Relaxed surfaces of LaCa2Si4 (Immm)

Miller indices refer to the conventional cell with roughly a = 3.9 Å, b = 4.5 Å, c = 17.9 Å. A slab's termination, or an adsorbate's site, needn't be the most stable one. Unless it was free, the lattice is the bulk crystal's, which may come from another functional.

A (001) slab (4 Ca, 2 La and 8 Si atoms), relaxed in r2SCAN:
14
Lattice="3.9164 0 0 0 4.5282 0 0 0 31.1669" pbc="T T F"
Ca 1.958 0 7.887
Si 0 2.264 8.505
Si 1.958 2.264 9.897
La 0 0 11.111
Si 1.958 2.264 12.304
Si 0 2.264 13.675
Ca 1.958 0 14.392
Ca 0 2.264 16.775
Si 1.958 0 17.492
Si 0 0 18.863
La 1.958 2.264 20.056
Si 0 0 21.27
Si 1.958 0 22.662
Ca 0 2.264 23.28
